Relaxed crystal structures

Sb2Te3 (C2/m), relaxed in r2SCAN+rVV10:
{"group": "C2/m", "cell": {"a": 15.457, "b": 4.247, "c": 10.175, "beta": 95.4}, "sites": [["Sb", "4i", 0.0185, 0, 0.2855], ["Sb", "4i", 0.2352, 0, 0.6837], ["Te", "4i", 0.1698, 0, 0.1454], ["Te", "4i", 0.3638, 0, 0.5035], ["Te", "4i", 0.427, 0, 0.1381]]}
